Relaxed structures: Pm-3m RuAl(110) on Pm-3m Ti3AlN(110)

2 cells of RuAl(110) on 1 of Ti3AlN(110), with [1-10] along [001]; the film is strained by −2.4% and −2.4% in the plane and +1.9% along its normal. The learned potential PET-MAD placed the film on the substrate, for up to three pairs of terminations. DFT then relaxed up to 6 Å on each side of the interface, with the rest of the substrate held and the rest of the film rigid, and the same atoms of each slab alone.

The interface (16 Al, 4 N, 12 Ru and 12 Ti atoms), relaxed in r2SCAN+rVV10:
44
Lattice="4.1096 0 0 0 5.8119 0 0 0 36" pbc="T T F"
Ti 4.104 2.908 6.507
N 2.058 2.91 6.684
Al 4.107 0.004 6.752
Ti 2.05 1.405 7.971
Ti 2.051 4.412 7.976
N 2.051 0.003 9.494
Al 4.108 2.907 9.492
Ti 4.104 5.809 9.566
Ti 2.057 1.45 10.957
Ti 2.055 4.36 10.951
Al 0 0.004 12.441
Ti 0.001 2.91 12.382
N 2.055 2.909 12.408
Ti 2.056 1.466 13.865
Ti 2.056 4.365 13.858
Ti 0 0.006 15.298
Al 0 2.912 15.344
N 2.054 0.005 15.355
Ti 2.054 1.442 16.818
Ti 2.054 4.377 16.814
Ru 2.054 0.002 18.794
Al 4.109 1.468 18.797
Ru 2.054 2.909 18.803
Al 4.109 4.347 18.796
Ru 4.109 0.001 20.883
Ru 4.109 2.908 20.912
Al 2.054 1.459 21.027
Al 2.054 4.356 21.027
Ru 2.054 0.001 23.109
Al 4.109 1.451 23.075
Ru 2.054 2.907 23.118
Al 4.109 4.364 23.075
Ru 4.109 0.001 25.246
Al 2.054 1.454 25.231
Ru 4.109 2.907 25.246
Al 2.054 4.36 25.231
Ru 2.054 0.001 27.357
Al 0 1.454 27.38
Ru 2.054 2.907 27.357
Al 0 4.36 27.38
Ru 4.108 0.002 29.5
Al 2.054 1.455 29.472
Ru 4.108 2.908 29.5
Al 2.054 4.361 29.472

The strained slab of Pm-3m RuAl(110) alone (12 Al and 12 Ru atoms), relaxed in r2SCAN+rVV10:
24
Lattice="4.1096 0 0 0 5.8119 0 0 0 24" pbc="T T F"
Al 4.109 1.452 6.679
Ru 2.054 2.905 6.665
Al 4.109 4.358 6.679
Ru 2.054 5.811 6.666
Al 2.054 1.452 8.798
Ru 4.109 2.905 8.802
Al 2.054 4.358 8.798
Ru 4.109 5.811 8.802
Al 4.108 1.452 10.931
Ru 2.054 2.905 10.924
Al 4.108 4.358 10.931
Ru 2.053 5.811 10.924
Al 2.052 1.451 13.06
Ru 4.107 2.905 13.075
Al 2.052 4.357 13.06
Ru 4.107 5.811 13.075
Al 4.108 1.451 15.208
Ru 2.052 2.904 15.185
Al 4.108 4.357 15.208
Ru 2.052 5.81 15.185
Ru 4.106 0 17.329
Al 2.052 1.453 17.3
Ru 4.106 2.906 17.329
Al 2.052 4.359 17.3

The interface (16 Al, 4 N, 12 Ru and 12 Ti atoms), relaxed in r2SCAN+rVV10:
44
Lattice="4.1096 0 0 0 5.8119 0 0 0 35.84" pbc="T T F"
Ti 2.047 1.4 6.518
Ti 2.05 4.42 6.524
Al 4.103 2.908 7.831
N 2.045 0.006 7.949
Ti 4.1 0.001 7.933
Ti 2.053 1.459 9.367
Ti 2.051 4.357 9.364
Al 4.107 0 10.822
N 2.051 2.906 10.812
Ti 4.106 2.905 10.82
Ti 2.053 4.436 12.189
Ti 2.053 1.538 12.345
Al 4.108 2.903 13.671
N 2.054 5.809 13.705
Ti 4.109 5.807 13.772
Ti 2.054 4.264 15.078
Ti 2.054 1.228 15.339
N 2.055 2.866 16.407
Al 0 5.652 16.631
Ti 0 2.826 16.81
Al 2.055 2.723 18.633
Ru 0.001 1.254 18.736
Al 2.055 5.651 18.666
Ru 0.001 4.216 18.781
Ru 2.056 1.288 20.832
Ru 2.056 4.176 20.823
Al 0.001 2.722 20.915
Al 0.001 5.648 20.956
Ru 0.002 1.282 23.031
Al 2.056 2.732 22.985
Ru 0.002 4.182 23.024
Al 2.056 5.637 22.985
Al 0.001 2.731 25.14
Al 0.001 5.637 25.14
Ru 2.057 1.278 25.155
Ru 2.057 4.184 25.155
Ru 0.001 1.278 27.265
Al 2.057 2.731 27.288
Ru 0.001 4.184 27.265
Al 2.057 5.637 27.288
Ru 2.055 1.279 29.409
Al 0.001 2.732 29.381
Ru 2.055 4.185 29.409
Al 0.001 5.638 29.381

The interface (16 Al, 4 N, 12 Ru and 12 Ti atoms), relaxed in r2SCAN+rVV10:
44
Lattice="4.1096 0 0 0 5.8119 0 0 0 38.4" pbc="T T F"
Ti 2.052 1.506 7.528
N 2.052 5.711 8.524
Ti 4.108 5.665 8.647
Al 4.108 2.715 8.742
Ti 2.052 4.175 9.873
Ti 2.054 1.29 10.174
N 2.05 2.897 11.492
Al 4.107 5.737 11.509
Ti 4.104 2.845 11.553
Ti 2.055 1.453 12.954
Ti 2.055 4.359 12.954
Al 4.107 2.833 14.396
N 2.052 5.797 14.421
Ti 4.107 5.764 14.372
Ti 2.053 4.183 15.713
Ti 2.052 1.22 16.062
N 2.051 2.827 17.265
Al 4.106 5.658 17.281
Ti 4.105 2.552 17.824
Ti 2.051 4.464 18.363
Ru 4.103 0.979 19.849
Ru 4.103 3.971 19.901
Al 2.048 2.453 20.272
Al 2.047 5.554 20.572
Al 4.101 2.564 22.249
Ru 2.046 1.149 22.435
Ru 2.047 3.985 22.387
Al 4.101 5.456 22.369
Ru 4.101 1.125 24.492
Ru 4.101 4.019 24.497
Al 2.046 5.471 24.539
Al 2.046 2.578 24.563
Ru 2.046 1.121 26.667
Al 4.1 2.573 26.652
Ru 2.046 4.027 26.667
Al 4.1 5.479 26.652
Ru 4.101 1.12 28.778
Al 2.047 2.573 28.801
Ru 4.101 4.026 28.778
Al 2.047 5.479 28.801
Ru 2.045 1.121 30.922
Al 4.1 2.574 30.893
Ru 2.045 4.027 30.922
Al 4.1 5.48 30.893
